Relaxed point defects in ScRhAl5 (P4/mmm)

Each is one defect in a periodic cell, named by the atoms that it adds and removes. Nearby atoms may have rearranged, and its site needn't be the most stable one. Unless it was free, the lattice is the bulk crystal's, which may come from another functional.

One interstitial S atom (Al50Rh10SSc10), relaxed in r2SCAN with the lattice free:
71
Lattice="8.4081 -4.2458 6.7525 8.4067 -4.2122 -6.7298 4.2009 8.4344 6.7204" pbc="T T T"
Rh 8.392 -4.199 -3.356
Al 10.505 0.775 -2.293
Al 8.227 -2.106 -2.1
Al 12.608 -6.327 -1.999
Al 10.502 -4.248 -1.995
Al 4.213 -2.105 -1.993
S 10.499 -1.357 -1.46
Al 14.707 -6.328 0.024
Sc 12.604 -4.264 0.034
Al 6.316 -2.104 0.007
Al 14.676 -2.098 0
Sc 4.202 0.01 0
Sc 8.527 -0.034 -0.041
Sc 12.468 -0.035 -0.044
Al 6.313 2.116 0.004
Al 10.5 2.19 0.024
Al 10.497 -2.285 0.575
Al 12.642 -6.353 2.038
Al 16.827 -6.316 2
Al 14.683 -4.219 2.005
Al 4.209 -2.103 2.005
Al 2.092 0.026 2.014
Al 6.311 0.022 1.987
Al 14.693 0.022 1.985
Al 4.19 2.133 1.97
Al 8.389 2.115 1.991
Al 12.618 2.116 1.995
Al 10.5 4.241 2.005
Al 10.503 -4.435 2.106
Al 8.294 -2.103 2.051
Al 12.696 -2.116 2.057
Al 10.502 0.046 2.069
Rh 16.76 -4.153 3.313
Rh 4.251 4.288 3.292
Rh 8.392 -4.217 3.406
Rh 12.61 -4.246 3.417
Rh 4.199 0.002 3.363
Rh 8.387 0.018 3.384
Rh 12.622 0.014 3.382
Rh 16.799 0.018 3.357
Rh 8.401 4.22 3.364
Al 4.361 2.096 4.626
Al 8.409 -2.103 4.748
Al 12.612 -2.107 4.749
Al 16.664 -2.062 4.734
Al 6.299 -0.054 4.734
Al 10.501 0 4.746
Al 14.707 0.03 4.734
Al 18.897 -0.027 4.745
Al 8.366 2.117 4.725
Al 12.595 2.115 4.725
Al 6.297 4.244 4.723
Al 10.484 4.169 4.733
Al 4.349 6.384 4.722
Al 10.511 -4.179 4.78
Al 14.718 -4.21 4.757
Al 10.508 -2.113 6.736
Sc 8.378 0.004 6.725
Sc 12.611 -0.004 6.726
Sc 16.81 0.02 6.746
Al 10.49 2.104 6.733
Al 14.703 2.081 6.73
Sc 8.397 4.23 6.723
Al 6.294 6.334 6.741
Sc 8.413 -4.205 6.764
Sc 12.595 4.18 6.75
Al 10.5 -0.054 8.665
Al 14.731 -0.002 8.722
Al 8.382 2.138 8.705
Al 12.554 2.117 8.72
Al 10.496 4.215 8.739
